Relaxed point defects in LuBi3O6 (R-3)

Each is one defect in a periodic cell, named by the atoms that it adds and removes. Nearby atoms may have rearranged, and its site needn't be the most stable one. Unless it was free, the lattice is the bulk crystal's, which may come from another functional.

Pb in place of one Bi atom (Bi47Lu16O96Pb, atomic moments summing to 0.9 μB), relaxed in r2SCAN:
160
Lattice="10.3363 5.9677 7.3006 -10.3363 5.9677 7.3006 0 -11.9354 7.3006" pbc="T T T"
Lu -5.153 2.974 3.654
O -1.321 -1.352 4.297
O 1.831 -0.437 4.297
O -0.551 1.877 4.38
Bi 2.731 -2.544 5.048
O 1.014 -4.592 5.073
Bi -3.585 -1.098 5.051
O -4.485 1.408 5.08
O 3.458 3.172 5.081
Bi 0.798 3.629 5.052
Lu -0.009 0.005 5.476
Bi -0.848 -3.655 5.888
O -3.471 -3.177 5.867
O 4.473 -1.416 5.867
Bi 3.574 1.098 5.892
Bi -2.736 2.549 5.9
O -1.033 4.598 5.884
O 0.521 -1.827 6.635
O -1.854 0.444 6.645
O 1.312 1.358 6.649
Lu 5.152 -2.985 7.296
O -1.289 -7.431 7.987
O 1.829 -6.428 7.954
O -0.547 -4.162 7.951
O -6.489 1.614 7.96
O 3.852 1.609 7.963
O -3.328 2.529 7.974
O 7.007 2.533 7.958
O -5.711 4.807 7.958
O 4.645 4.808 7.958
O 1.053 -10.521 8.651
Bi 2.704 -8.545 8.704
Bi -3.587 -7.053 8.71
O -4.491 -4.557 8.719
O 3.454 -2.793 8.728
Bi 0.829 -2.324 8.704
O -4.159 -1.606 8.726
O 6.175 -1.607 8.722
Bi -2.434 0.433 8.711
Bi 7.898 0.433 8.702
Bi -8.755 1.884 8.704
Bi 1.583 1.875 8.712
O -9.678 4.422 8.721
O 0.68 4.4 8.731
O 8.586 6.129 8.669
O -1.706 6.165 8.728
Bi -4.338 6.634 8.71
Bi 6 6.596 8.694
Lu -0.002 -5.973 9.125
Lu -5.176 2.986 9.127
Lu 5.164 2.978 9.126
Pb -0.906 -9.59 9.53
O 4.484 -7.38 9.524
Bi 3.573 -4.883 9.538
Bi -2.75 -3.415 9.542
O -1.026 -1.385 9.524
Bi -6.015 -0.667 9.542
Bi 4.321 -0.667 9.543
O -8.643 -0.185 9.522
O 1.694 -0.205 9.525
O -0.686 1.567 9.519
O 9.643 1.571 9.522
Bi -1.592 4.089 9.541
Bi 8.742 4.075 9.531
Bi -7.921 5.542 9.526
Bi 2.419 5.534 9.543
O -6.199 7.569 9.525
O 4.164 7.581 9.515
O -3.398 -9.132 9.552
O 0.526 -7.777 10.302
O -1.85 -5.516 10.285
O 1.304 -4.608 10.283
O -4.66 1.159 10.29
O 5.694 1.158 10.292
O 3.32 3.437 10.288
O -7.027 3.456 10.277
O -3.862 4.359 10.287
O 6.471 4.357 10.284
Lu 5.153 -8.951 10.945
Lu -0.012 -0.005 10.952
Lu 10.322 -0.001 10.953
O -6.482 -4.359 11.606
O 3.856 -4.366 11.604
O -3.336 -3.434 11.61
O 7.01 -3.43 11.606
O -5.71 -1.164 11.61
O 4.633 -1.166 11.612
O -1.322 4.597 11.611
O 1.838 5.517 11.61
O -0.54 7.793 11.61
Bi 7.902 -5.544 12.344
Bi -8.752 -4.086 12.347
O -4.15 -7.569 12.376
O 6.179 -7.579 12.373
Bi -2.431 -5.533 12.356
Bi 1.584 -4.084 12.354
O -9.665 -1.578 12.369
O 0.669 -1.567 12.385
O -1.716 0.195 12.375
O 8.631 0.185 12.394
Bi -4.346 0.665 12.359
Bi 5.999 0.659 12.361
O 1.012 1.378 12.373
Bi 2.734 3.415 12.355
Bi -3.59 4.867 12.357
O -4.491 7.378 12.376
O 3.475 9.142 12.362
Bi 0.827 9.626 12.357
Lu -5.177 -2.985 12.778
Lu 5.165 -2.99 12.774
Lu -0.007 5.97 12.774
O 9.642 -4.389 13.134
Bi -6.009 -6.631 13.188
Bi 4.313 -6.637 13.183
O -8.646 -6.164 13.156
O 1.712 -6.134 13.196
O -0.687 -4.395 13.17
Bi -1.6 -1.883 13.196
Bi 8.748 -1.911 13.194
Bi -7.922 -0.442 13.192
Bi 2.415 -0.437 13.192
O -6.206 1.608 13.17
O 4.142 1.605 13.171
Bi -0.847 2.318 13.188
O -3.477 2.788 13.173
O 4.477 4.555 13.169
Bi 3.575 7.066 13.191
Bi -2.751 8.519 13.188
O -1.023 10.567 13.158
O -4.646 -4.81 13.939
O 5.692 -4.817 13.931
O -7.036 -2.547 13.939
O 3.316 -2.542 13.938
O -3.872 -1.61 13.94
O 6.479 -1.623 13.944
O 0.52 4.144 13.937
O -1.851 6.418 13.938
O 1.308 7.338 13.939
Lu 0.002 -5.961 14.6
Lu 10.319 -5.934 14.592
Lu 5.163 2.985 14.593
O -1.316 -1.375 15.259
O 1.845 -0.458 15.263
O -0.533 1.824 15.257
O 1.019 -4.581 16.033
Bi 2.748 -2.559 16.009
Bi -3.602 -1.102 16.011
O -4.498 1.412 16.026
O 3.458 3.17 16.023
Bi 0.824 3.648 16.006
Lu -0.005 -0.003 16.421
Bi -0.844 -3.643 16.842
O -3.476 -3.182 16.824
O 4.524 -1.43 16.801
Bi 3.572 1.102 16.838
Bi -2.75 2.549 16.836
O -1.03 4.592 16.822
O 0.522 -1.821 17.589
O -1.855 0.451 17.577
O 1.313 1.374 17.575

Sn in place of one Bi atom (Bi17Lu6O36Sn, charge -1), loosely relaxed in r2SCAN:
60
Lattice="5.1682 -8.9515 0 -5.1682 -8.9515 0 0 0 -10.9509" pbc="T T T"
Lu 5.031 -8.942 -10.918
O -1.384 -13.087 -10.355
O 1.837 -12.422 -10.279
O -0.315 -10.099 -10.276
O 3.057 -9.079 -10.025
Bi 1.705 -4.058 -9.562
O 0.493 -1.579 -9.552
Bi 1.016 -8.367 -9.54
Bi -2.531 -5.552 -9.532
O -4.213 -7.709 -9.413
Lu 0.017 -11.925 -9.095
O 1.463 -6.072 -8.809
Bi 3.579 -10.986 -8.735
Bi -2.741 -9.251 -8.722
Sn -0.663 -15.511 -8.565
O -1.01 -4.395 -8.49
O -1.354 -7.402 -8.432
O 0.654 -13.828 -7.983
O -1.845 -11.663 -7.952
O 1.265 -10.544 -7.929
Lu -0.1 -6.01 -7.312
O 3.851 -10.24 -6.68
O -3.298 -9.437 -6.67
O -0.318 -16.056 -6.6
Bi -2.414 -11.519 -5.91
Bi 1.65 -10.023 -5.891
O 1.032 -4.635 -5.891
Bi 0.904 -14.295 -5.821
O 0.639 -7.529 -5.815
O -1.666 -5.742 -5.654
Lu -5.134 -8.956 -5.475
O 1.778 -12.084 -5.059
O -0.671 -10.368 -5.121
Bi 2.419 -6.342 -5.098
Bi -0.839 -3.688 -5.055
O -0.974 -13.346 -5.045
Bi -1.51 -7.883 -5.007
O 3.339 -8.514 -4.338
O -3.877 -7.533 -4.266
O 0.625 -1.784 -4.301
Lu 0.036 -11.9 -3.666
O 1.892 -6.264 -3.043
O -0.576 -4.147 -2.987
O -1.181 -7.478 -2.936
O 0.782 -13.474 -2.265
O -1.71 -11.763 -2.316
O 1.014 -10.416 -2.339
Bi 2.778 -8.563 -2.282
Bi -3.638 -7.082 -2.198
Bi 0.88 -2.244 -2.248
Lu 0.043 -5.962 -1.842
O 4.149 -10.251 -1.602
O -0.607 -16.308 -1.501
Bi -1.629 -13.791 -1.446
Bi 2.506 -12.414 -1.397
Bi -0.766 -9.546 -1.378
O -3.53 -9.158 -1.392
O -1.746 -5.4 -0.663
O 1.395 -4.637 -0.696
O 0.532 -7.789 -0.632

Sn in place of one Bi atom (Bi17Lu6O36Sn, charge +1), loosely relaxed in r2SCAN:
60
Lattice="5.1682 -8.9515 0 -5.1682 -8.9515 0 0 0 -10.9509" pbc="T T T"
Lu -0.087 -17.674 -10.95
O -0.462 -10.115 -10.256
O 1.783 -12.654 -10.247
O -1.339 -13.658 -10.119
O 0.8 -15.939 -9.843
O 3.42 -8.001 -9.724
Bi 0.872 -8.439 -9.557
Bi -2.629 -5.662 -9.527
Bi 1.763 -4.056 -9.504
O 0.615 -1.293 -9.476
Lu 0.022 -11.979 -9.142
Sn -0.992 -15.345 -8.753
Bi 3.717 -11.083 -8.727
Bi -2.697 -9.476 -8.699
O -0.755 -7.266 -8.736
O -0.604 -4.09 -8.362
O 2.11 -5.825 -8.275
O -1.961 -11.428 -8.144
O 0.197 -13.821 -7.977
O 1.414 -10.806 -7.991
Lu 0.068 -5.889 -7.264
O -0.522 -16.129 -6.859
O 3.881 -10.435 -6.699
O -3.329 -9.501 -6.664
Bi 0.729 -14.446 -5.931
Bi 1.733 -10.132 -5.933
Bi -2.571 -11.445 -5.8
O 0.622 -7.531 -5.823
O -1.627 -5.735 -5.804
O 1.061 -4.661 -5.618
Lu 5.153 -8.968 -5.544
Bi -1.376 -7.968 -5.064
O 1.759 -12.109 -5.009
O -0.808 -10.39 -4.996
Bi 2.428 -6.249 -5.024
Bi -1.032 -3.816 -4.965
O -1.009 -13.515 -4.945
O 3.309 -8.997 -4.352
O -4.127 -7.378 -4.435
O -4.186 -10.604 -4.292
Lu -0.011 -11.994 -3.64
O -1.003 -7.624 -3.008
O 1.922 -6.139 -2.949
O -0.915 -4.35 -2.911
O 0.859 -13.603 -2.36
Bi -3.739 -6.975 -2.381
O -1.842 -11.887 -2.283
O 0.998 -10.53 -2.299
Bi 2.734 -8.793 -2.332
Bi 1.044 -2.15 -2.218
Lu -0.013 -6.034 -1.805
O -0.616 -16.332 -1.738
Bi -1.752 -14.024 -1.488
Bi -0.8 -9.535 -1.462
Bi 2.522 -12.541 -1.408
O 4.088 -10.205 -1.355
O -3.506 -9.185 -1.408
O 0.472 -7.878 -0.644
O -1.873 -5.601 -0.591
O 1.395 -4.841 -0.575

Sn in place of one Bi atom (Bi17Lu6O36Sn, atomic moments summing to 0.8 μB), loosely relaxed in r2SCAN:
60
Lattice="5.1682 -8.9515 0 -5.1682 -8.9515 0 0 0 -10.9509" pbc="T T T"
Lu 5.041 -8.856 -10.926
O -0.372 -10.094 -10.321
O -1.271 -13.447 -10.186
O 1.887 -12.428 -10.211
O 3.105 -9.191 -9.996
Bi 0.895 -8.457 -9.582
O 0.861 -16.384 -9.544
Bi -2.361 -5.602 -9.492
Bi 1.671 -4.047 -9.494
O 0.562 -1.463 -9.52
Lu 0.006 -11.929 -9.13
Bi 3.527 -10.953 -8.761
O -0.549 -4.501 -8.757
Bi -2.799 -9.354 -8.747
O -1.037 -7.357 -8.661
Sn -0.835 -15.354 -8.641
O 2.058 -5.897 -8.356
O -1.882 -11.34 -8.062
O 1.291 -10.521 -8.007
O 0.296 -13.749 -7.917
Lu 0.097 -6.023 -7.292
O -0.519 -16.022 -6.679
O 3.764 -10.166 -6.698
O -3.382 -9.421 -6.688
Bi -2.54 -11.4 -5.917
Bi 1.676 -10.022 -5.904
Bi 0.797 -14.331 -5.847
O 0.621 -7.597 -5.816
O -1.611 -5.714 -5.836
O 1.018 -4.647 -5.736
Lu 5.132 -8.899 -5.496
O 1.692 -12.111 -5.095
Bi -1.465 -7.899 -5.059
O -0.869 -10.351 -4.966
Bi 2.454 -6.274 -5.029
Bi -0.914 -3.772 -5.028
O -1.01 -13.463 -4.909
O 3.257 -8.641 -4.35
O -4.015 -7.417 -4.315
O 0.798 -1.693 -4.338
Lu 0.001 -11.945 -3.638
O -1.129 -7.499 -3.003
O 1.935 -6.22 -2.967
O -0.725 -4.238 -2.969
O 0.848 -13.519 -2.276
O 1.038 -10.46 -2.347
Bi 2.744 -8.643 -2.288
Bi -3.694 -7.022 -2.252
Bi 0.935 -2.167 -2.268
O -1.683 -11.787 -2.172
Lu 0.037 -5.993 -1.834
O 4.175 -10.237 -1.622
O -0.621 -16.288 -1.543
Bi -0.796 -9.547 -1.477
Bi -1.649 -13.889 -1.388
Bi 2.526 -12.439 -1.367
O -3.531 -9.177 -1.42
O 0.515 -7.839 -0.677
O -1.784 -5.51 -0.609
O 1.415 -4.785 -0.576

Ca in place of one Lu atom (Bi18CaLu5O36, charge +1), loosely relaxed in r2SCAN:
60
Lattice="5.1682 -8.9515 0 -5.1682 -8.9515 0 0 0 -10.9509" pbc="T T T"
Ca 0.037 -17.832 -10.873
O -0.501 -10.168 -10.458
O -1.29 -13.418 -10.367
O 1.81 -12.505 -10.335
Bi 0.765 -8.455 -9.497
Bi -2.542 -5.47 -9.481
Bi 1.759 -4.178 -9.537
O 3.479 -8.732 -9.263
O 0.643 -1.609 -9.333
Lu -0.012 -11.999 -9.171
O -4.071 -7.583 -9.227
Bi 3.826 -10.927 -8.65
Bi -2.774 -9.198 -8.66
Bi -0.996 -15.758 -8.598
O 1.761 -6.145 -8.582
O -0.788 -4.418 -8.649
O -0.983 -7.546 -8.533
O 1.046 -13.594 -7.961
O -1.843 -12.13 -7.963
O 0.887 -10.309 -8.039
Lu -0.023 -5.987 -7.27
O 4.188 -10.585 -6.585
O -3.238 -9.082 -6.583
O -0.8 -16.19 -6.539
Bi -2.476 -11.773 -5.973
Bi 1.37 -9.924 -6.005
Bi 1.095 -14.129 -5.901
O 0.772 -7.593 -5.92
O -1.876 -5.853 -5.94
O 0.95 -4.487 -5.935
Lu -5.154 -8.953 -5.442
O -0.644 -10.333 -5.311
Bi -1.724 -8.026 -5.151
O 1.619 -12.135 -5.142
Bi 2.523 -6.507 -5.052
Bi -0.816 -3.487 -5.089
O -1.199 -13.192 -4.942
O 0.52 -1.856 -4.274
O 3.359 -8.477 -4.229
O -3.768 -7.711 -4.228
Lu -0.058 -11.801 -3.684
O 1.857 -6.521 -2.957
O -0.439 -4.085 -2.912
O -1.32 -7.661 -2.848
O 0.822 -10.073 -2.501
O -1.742 -11.142 -2.373
O 0.713 -13.333 -2.291
Bi 2.714 -8.565 -2.198
Bi -3.476 -7.017 -2.182
Bi 0.805 -2.378 -2.231
Lu 0.027 -5.988 -1.87
O 4.283 -10.17 -1.59
Bi -1.576 -14.016 -1.473
Bi -0.954 -9.418 -1.465
Bi 2.459 -12.445 -1.42
O -0.76 -16.05 -1.277
O -3.034 -8.886 -1.062
O -1.952 -5.455 -0.888
O 0.173 -7.815 -0.636
O 1.454 -4.944 -0.65

Ca in place of one Lu atom (Bi18CaLu5O36, atomic moments summing to 0.9 μB), loosely relaxed in r2SCAN:
60
Lattice="5.1682 -8.9515 0 -5.1682 -8.9515 0 0 0 -10.9509" pbc="T T T"
Ca -0.036 -0.083 -10.921
O -1.327 -13.178 -10.344
O 1.852 -12.387 -10.32
O -0.382 -10.096 -10.341
Bi 0.83 -8.355 -9.513
Bi -2.475 -5.44 -9.506
Bi 1.696 -3.978 -9.524
O 3.436 -8.674 -9.356
O -4.09 -7.603 -9.397
O 0.648 -1.587 -9.229
Lu 0.03 -11.907 -9.115
Bi -0.929 -15.697 -8.71
Bi 3.714 -10.857 -8.659
Bi -2.8 -9.204 -8.657
O -1.003 -7.366 -8.689
O 1.777 -6.04 -8.67
O -0.764 -4.329 -8.608
O 0.826 -13.621 -7.956
O -1.886 -11.778 -7.974
O 1.111 -10.349 -7.954
Lu 0.007 -5.958 -7.311
O -0.748 -16.135 -6.642
O 3.954 -10.436 -6.59
O -3.273 -9.136 -6.594
O 0.786 -7.578 -5.97
Bi 0.958 -14.157 -5.919
Bi -2.391 -11.633 -5.924
Bi 1.467 -9.969 -5.903
O -1.769 -5.85 -5.926
O 1.016 -4.534 -5.907
Lu 5.156 -8.941 -5.487
O -1.06 -13.248 -5.167
O -0.627 -10.392 -5.175
O 1.687 -12.205 -5.116
Bi 2.502 -6.431 -5.121
Bi -0.809 -3.557 -5.079
Bi -1.679 -7.86 -5.026
O 3.33 -8.43 -4.328
O -3.847 -7.608 -4.264
O 0.399 -1.82 -4.253
Lu 0.019 -11.946 -3.666
O 1.845 -6.501 -2.98
O -0.467 -4.119 -2.999
O -1.351 -7.289 -2.936
O 0.953 -10.455 -2.364
O 0.577 -13.593 -2.303
O -1.781 -11.797 -2.343
Bi 2.691 -8.414 -2.282
Bi -3.662 -7.133 -2.194
Bi 0.888 -2.399 -2.194
Lu -0.001 -5.942 -1.824
O -3.514 -9.275 -1.56
O -0.677 -16.372 -1.532
Bi -1.571 -13.821 -1.437
Bi 2.54 -12.383 -1.411
Bi -0.791 -9.525 -1.434
O -0.938 -1.855 -1.146
O 1.306 -4.376 -0.786
O 0.544 -7.783 -0.706
O -1.774 -5.363 -0.655

Mn in place of one Bi atom (Bi17Lu6MnO36, charge +4), loosely relaxed in r2SCAN:
60
Lattice="5.1682 -8.9515 0 -5.1682 -8.9515 0 0 0 -10.9509" pbc="T T T"
O -1.615 -12.516 -10.522
O 1.901 -12.449 -10.078
O -0.479 -9.863 -10.127
O 3.019 -9.394 -10.125
O 0.524 -1.816 -9.812
Bi -2.415 -5.596 -9.691
Bi 1.473 -3.747 -9.655
Bi 1.027 -8.434 -9.553
O -0.13 -16.171 -9.532
Lu -0.084 -11.808 -9.184
O -0.602 -4.827 -8.926
Bi 3.427 -10.937 -8.699
Bi -2.517 -9.282 -8.671
O -1.121 -7.662 -8.367
Mn -0.772 -15.333 -8.302
O 2.794 -6.176 -8.297
O 0.074 -13.898 -8.125
O -1.774 -11.172 -7.953
O 1.288 -10.346 -8.029
Lu -0.01 -6.135 -7.261
O -0.304 -16.023 -6.87
O 3.715 -9.756 -6.822
O -3.211 -9.37 -6.543
O 0.838 -7.754 -5.989
Bi 1.711 -9.755 -5.889
O -1.633 -5.758 -5.869
Bi -2.52 -11.371 -5.846
O 0.989 -4.748 -5.847
Bi 1.088 -14.374 -5.738
Lu -5.127 -8.944 -5.439
Bi -0.889 -3.736 -5.117
Bi -1.513 -8.038 -5.003
Bi 2.539 -6.183 -4.984
O -0.741 -13.739 -4.815
O -0.884 -10.345 -4.848
O 1.838 -12.655 -4.714
O -3.855 -7.256 -4.53
O 0.725 -1.824 -4.469
O 3.288 -8.558 -4.404
Lu -0.033 -11.991 -3.585
O -0.449 -4.131 -3.077
O 1.898 -6.289 -2.983
O -1.224 -7.579 -2.917
O -2.002 -12.203 -2.678
Bi 0.89 -2.512 -2.37
Bi 2.779 -8.586 -2.314
O 1.026 -10.583 -2.185
Bi -3.645 -6.836 -2.142
O 0.581 -13.4 -1.877
Lu 0.003 -5.981 -1.851
O 4.231 -10.24 -1.732
O -0.562 -16.41 -1.598
Bi -0.967 -9.369 -1.356
Bi -1.677 -13.821 -1.326
Bi 2.344 -12.186 -1.321
O -3.195 -8.588 -0.816
O -1.941 -5.6 -0.78
O 0.42 -7.826 -0.656
O 1.125 -4.441 -0.693
Lu 5.082 -9.038 -0.098

Mn in place of one Bi atom (Bi17Lu6MnO36, charge +2, atomic moments summing to 1.9 μB), loosely relaxed in r2SCAN:
60
Lattice="5.1682 -8.9515 0 -5.1682 -8.9515 0 0 0 -10.9509" pbc="T T T"
O -1.567 -12.807 -10.538
O 1.919 -12.296 -10.239
O -0.493 -9.987 -10.117
O 3.744 -7.737 -9.626
Bi -2.515 -5.569 -9.621
Bi 1.64 -3.938 -9.632
O 0.852 -1.5 -9.644
Bi 0.864 -8.032 -9.469
O -4.046 -7.556 -9.403
Lu -0.062 -11.961 -9.228
O 1.463 -5.997 -8.824
Bi -2.605 -9.502 -8.681
O -1.025 -7.224 -8.735
Mn -0.315 -15.883 -8.633
O 0.093 -14.222 -8.647
Bi 3.469 -11.071 -8.64
O -1.129 -4.165 -8.353
O -1.843 -11.548 -7.971
O 1.424 -11.12 -7.783
Lu -0.084 -5.828 -7.269
O -0.31 -16.348 -7.006
O 3.873 -10.483 -6.582
O -3.3 -9.613 -6.583
Bi 1.023 -14.372 -5.852
Bi -2.455 -11.505 -5.858
O 0.597 -7.51 -5.914
Bi 1.626 -10.257 -5.804
O 1.081 -4.625 -5.823
O -1.701 -5.762 -5.648
Lu 0.024 -0.1 -5.463
O -0.619 -10.475 -5.095
Bi 2.422 -6.352 -5.077
Bi -1.409 -7.917 -5.041
Bi -0.806 -3.628 -5.005
O 1.76 -12.293 -4.864
O -0.763 -13.733 -4.832
O -4.008 -7.248 -4.556
O 3.332 -8.681 -4.336
O 0.702 -1.843 -4.297
Lu -0.085 -12.032 -3.579
O 1.83 -6.295 -3.064
O -1.17 -7.501 -2.971
O -0.462 -4.04 -2.929
O -2.057 -12.054 -2.604
Bi 2.792 -8.574 -2.287
Bi -3.653 -6.92 -2.326
O 0.941 -10.554 -2.185
Bi 0.953 -2.433 -2.203
O 0.535 -13.431 -1.96
Lu -0.031 -5.938 -1.863
O -0.557 -16.374 -1.654
Bi -1.687 -13.909 -1.452
Bi 2.394 -12.238 -1.393
O 3.972 -10.218 -1.254
Bi -0.831 -9.445 -1.28
O -3.348 -8.852 -1.295
O -1.91 -5.508 -0.714
O 1.185 -4.474 -0.73
O 0.41 -7.717 -0.582
Lu -5.115 -8.897 -0.036

Mn in place of one Bi atom (Bi17Lu6MnO36, atomic moments summing to 3.8 μB), loosely relaxed in r2SCAN:
60
Lattice="5.1682 -8.9515 0 -5.1682 -8.9515 0 0 0 -10.9509" pbc="T T T"
Lu -0.02 -17.83 -10.94
O -1.442 -13.193 -10.382
O 1.83 -12.52 -10.276
O -0.531 -10.133 -10.092
O 1.007 -16.141 -9.984
O -4.139 -10.45 -9.83
Bi -2.594 -5.609 -9.579
Bi 1.702 -4.047 -9.629
Bi 0.973 -8.083 -9.442
O 3.789 -8.264 -9.346
Lu -0.002 -12.085 -9.13
O 1.593 -6.08 -8.769
Mn -0.386 -15.812 -8.665
Bi -2.524 -9.54 -8.708
Bi 3.516 -11.056 -8.647
O -0.882 -7.357 -8.614
O -0.95 -4.105 -8.3
O 0.424 -14.117 -8.228
O -1.835 -11.524 -7.942
O 1.495 -11.152 -7.802
Lu -0.072 -5.802 -7.264
O -0.464 -16.13 -6.744
O 3.887 -10.425 -6.635
O -3.36 -9.592 -6.635
Bi 0.763 -14.483 -5.956
Bi 1.669 -10.039 -5.875
O 1.172 -4.604 -5.861
Bi -2.469 -11.487 -5.825
O 0.602 -7.423 -5.797
O -1.697 -5.767 -5.734
Lu -0.013 -0.059 -5.509
O -0.594 -10.4 -5.149
Bi 2.405 -6.275 -5.086
O -0.905 -13.427 -5.018
Bi -1.442 -7.855 -5.044
Bi -0.972 -3.605 -4.99
O 1.964 -11.827 -4.673
O 3.253 -8.78 -4.361
O -4.07 -7.365 -4.441
O 0.577 -1.823 -4.276
Lu 0.002 -11.894 -3.625
O -1.203 -7.474 -2.973
O 1.844 -6.202 -3.032
O -0.743 -4.141 -2.936
O -1.881 -11.813 -2.418
Bi 2.741 -8.641 -2.306
Bi -3.734 -7.027 -2.332
O 0.65 -13.493 -2.221
Bi 0.898 -2.236 -2.201
O 0.864 -10.465 -2.132
Lu -0.043 -5.946 -1.866
O -0.676 -16.361 -1.649
O -3.588 -9.128 -1.64
Bi -1.693 -13.858 -1.531
Bi 2.45 -12.441 -1.434
O 4.007 -10.23 -1.357
Bi -0.834 -9.504 -1.23
O -1.903 -5.49 -0.695
O 1.287 -4.609 -0.705
O 0.425 -7.727 -0.54

Mn in place of one Bi atom (Bi17Lu6MnO36, charge -2, atomic moments summing to 3.9 μB), loosely relaxed in r2SCAN:
60
Lattice="5.1682 -8.9515 0 -5.1682 -8.9515 0 0 0 -10.9509" pbc="T T T"
Lu -0.048 -17.722 -10.866
O 1.795 -12.484 -10.351
O -0.463 -10.158 -10.367
O -1.315 -13.224 -10.292
O -3.783 -7.653 -9.717
Bi 0.8 -8.461 -9.616
O 3.456 -8.772 -9.483
Bi -2.568 -5.501 -9.513
Bi 1.756 -4.155 -9.483
O 0.596 -1.559 -9.533
Lu 0.037 -11.953 -9.059
Bi 3.735 -10.978 -8.796
Bi -2.686 -9.279 -8.75
O -0.688 -4.421 -8.692
O -0.96 -7.58 -8.575
O 1.822 -6.179 -8.554
O 1.153 -10.28 -8.136
Mn 3.375 -7.422 -8.029
O 1.145 -13.443 -7.899
O -1.775 -11.726 -7.862
Lu -0.055 -6.009 -7.304
O 4.013 -10.439 -6.726
O -3.291 -9.192 -6.692
O -0.635 -16.074 -6.578
Bi 1.811 -9.512 -6.18
O -1.841 -5.815 -6.006
Bi 1.06 -14.241 -5.946
Bi -2.475 -11.552 -5.87
O 0.619 -7.53 -5.772
O 0.972 -4.677 -5.829
Lu 0.015 -17.851 -5.51
Bi -1.612 -7.986 -5.076
Bi 2.484 -6.214 -5.051
O -1.164 -13.199 -5.048
O -0.9 -10.294 -4.965
Bi -0.933 -3.589 -5.049
O 1.812 -12.427 -4.884
O 3.295 -8.543 -4.341
O -3.857 -7.643 -4.283
O 0.355 -1.774 -4.233
Lu 0.055 -11.857 -3.751
O -1.339 -7.385 -2.985
O 1.863 -6.348 -2.984
O -0.625 -4.158 -2.993
O -1.703 -11.756 -2.254
O 0.993 -10.455 -2.325
Bi 2.714 -8.515 -2.275
O 0.629 -13.477 -2.222
Bi -3.577 -7.093 -2.246
Bi 0.757 -2.239 -2.178
Lu -0.016 -5.962 -1.832
O -0.693 -16.307 -1.473
Bi 2.421 -12.451 -1.463
Bi -0.861 -9.618 -1.501
O -3.57 -9.173 -1.483
Bi -1.577 -13.782 -1.417
O 4.103 -10.276 -1.329
O 0.426 -7.845 -0.781
O -1.9 -5.472 -0.724
O 1.32 -4.702 -0.579

Mn in place of one Bi atom (Bi17Lu6MnO36, charge -4, atomic moments summing to 4 μB), loosely relaxed in r2SCAN:
60
Lattice="5.1682 -8.9515 0 -5.1682 -8.9515 0 0 0 -10.9509" pbc="T T T"
Lu -5.066 -8.86 -10.823
O 1.801 -12.231 -10.385
O -1.348 -13.391 -10.345
O -0.942 -10.369 -10.265
Bi 1.655 -8.207 -10.068
O -3.434 -7.68 -10.072
O -4.094 -10.396 -9.656
Bi -2.541 -5.758 -9.541
Bi 1.808 -3.929 -9.548
O 3.867 -8.229 -9.344
Lu 0.008 -12.07 -9.183
Bi -2.421 -9.346 -8.762
Bi 3.519 -11.102 -8.746
Mn -1.184 -15.403 -8.463
O -1.171 -7.036 -8.493
O -0.771 -4.118 -8.519
O 2.019 -5.737 -8.333
O 0.317 -14.018 -8.175
O -1.801 -11.653 -7.903
O 1.566 -11.375 -7.787
Lu 0.097 -5.779 -7.311
O 3.871 -10.407 -6.705
O -3.401 -9.542 -6.65
O -0.567 -15.975 -6.532
Bi 0.733 -14.328 -6.07
Bi 1.644 -10.034 -5.96
Bi -2.498 -11.492 -5.872
O 0.998 -4.276 -5.903
O 0.618 -7.347 -5.786
O -1.609 -5.645 -5.775
Lu 5.126 -8.962 -5.561
O -0.87 -13.248 -5.159
Bi -1.543 -7.771 -5.156
O -0.654 -10.252 -5.021
Bi -0.917 -3.579 -5.02
Bi 2.443 -6.531 -4.945
O 1.86 -11.706 -4.678
O 3.09 -8.572 -4.7
O -3.973 -7.465 -4.415
O 0.391 -1.682 -4.164
Lu -0.046 -11.871 -3.627
O -1.327 -7.338 -3.116
O -0.491 -4.195 -2.993
O 1.853 -6.525 -2.859
O -1.964 -12.038 -2.483
O 0.647 -13.53 -2.272
Bi -3.674 -7.082 -2.334
Bi 0.83 -2.321 -2.183
O 0.859 -10.582 -2.012
Bi 2.716 -8.808 -1.988
Lu -0.075 -6.023 -1.83
O -3.574 -9.2 -1.674
O -0.607 -16.438 -1.558
Bi -1.74 -14.008 -1.484
Bi 2.395 -12.42 -1.441
Bi -1.025 -9.625 -1.32
O 4.137 -10.396 -1.098
O -0.055 -7.863 -0.663
O -1.862 -5.431 -0.66
O 1.335 -4.796 -0.616
